Relaxed structures: F-43m BN(110) on R-3m YOF(0001)

5 cells of BN(110) on 4 of YOF(0001), with [001] along [1-210]; the film is strained by +4.9% and +2.7% in the plane and −0.8% along its normal. The learned potential PET-MAD placed the film on the substrate, for up to three pairs of terminations. DFT then relaxed up to 6 Å on each side of the interface, with the rest of the substrate held and the rest of the film rigid, and the same atoms of each slab alone.

The strained slab of F-43m BN(110) alone (55 B and 55 N atoms), relaxed in r2SCAN+rVV10:
110
Lattice="3.786 0 0 0 13.1152 0 0 0 25.6" pbc="T T F"
N 2.065 1.01 6.528
N 2.065 3.633 6.529
N 2.061 6.256 6.526
N 2.062 8.878 6.526
N 2.065 11.5 6.528
B 2.731 2.321 6.718
B 2.728 4.946 6.719
B 2.728 7.567 6.716
B 2.731 10.188 6.718
B 2.729 12.813 6.719
B 1.018 1.009 7.674
N 0.111 2.321 7.695
B 1.018 3.633 7.676
N 0.107 4.942 7.696
B 1.014 6.255 7.673
N 0.108 7.567 7.692
B 1.017 8.878 7.674
N 0.113 10.194 7.692
B 1.019 11.506 7.674
N 0.108 12.815 7.695
N 1.968 1.008 9.015
B 2.909 2.32 9.028
N 1.971 3.634 9.017
B 2.908 4.949 9.029
N 1.966 6.26 9.013
B 2.911 7.569 9.027
N 1.969 8.881 9.016
B 2.913 10.19 9.026
N 1.968 11.499 9.015
B 2.909 12.811 9.028
B 1.034 1.01 10.27
N 0.084 2.321 10.27
B 1.034 3.633 10.27
N 0.084 4.944 10.27
B 1.034 6.256 10.27
N 0.084 7.567 10.27
B 1.034 8.879 10.27
N 0.084 10.19 10.27
B 1.034 11.502 10.27
N 0.084 12.813 10.27
N 1.978 1.009 11.537
B 2.927 2.321 11.537
N 1.978 3.633 11.537
B 2.927 4.944 11.537
N 1.978 6.256 11.537
B 2.927 7.567 11.537
N 1.978 8.879 11.537
B 2.927 10.19 11.537
N 1.978 11.502 11.537
B 2.927 12.813 11.537
B 1.034 1.01 12.803
N 0.084 2.321 12.804
B 1.034 3.633 12.803
N 0.084 4.944 12.804
B 1.034 6.256 12.803
N 0.084 7.567 12.804
B 1.034 8.879 12.803
N 0.084 10.19 12.804
B 1.034 11.502 12.803
N 0.084 12.813 12.804
N 1.978 1.009 14.07
B 2.927 2.321 14.07
N 1.978 3.633 14.07
B 2.927 4.944 14.07
N 1.978 6.256 14.07
B 2.927 7.567 14.07
N 1.978 8.879 14.07
B 2.927 10.19 14.07
N 1.978 11.502 14.07
B 2.927 12.813 14.07
B 1.034 1.01 15.337
N 0.084 2.321 15.337
B 1.034 3.633 15.337
N 0.084 4.944 15.337
B 1.034 6.256 15.337
N 0.084 7.567 15.337
B 1.034 8.879 15.337
N 0.084 10.19 15.337
B 1.034 11.502 15.337
N 0.084 12.813 15.337
N 1.975 1.009 16.589
B 2.918 2.321 16.576
N 1.975 3.632 16.589
B 2.918 4.944 16.576
N 1.975 6.255 16.589
B 2.918 7.567 16.576
N 1.975 8.878 16.589
B 2.918 10.19 16.576
N 1.975 11.501 16.589
B 2.918 12.813 16.576
B 1.027 1.01 17.924
N 0.117 2.321 17.913
B 1.027 3.633 17.924
N 0.117 4.944 17.913
B 1.027 6.256 17.924
N 0.117 7.567 17.913
B 1.027 8.879 17.924
N 0.117 10.19 17.913
B 1.027 11.502 17.924
N 0.117 12.813 17.913
B 2.728 2.322 18.875
B 2.728 4.945 18.875
B 2.728 7.568 18.875
B 2.728 10.191 18.875
B 2.728 12.814 18.875
N 2.067 1.011 19.076
N 2.067 3.634 19.076
N 2.067 6.257 19.076
N 2.067 8.88 19.076
N 2.067 11.503 19.076
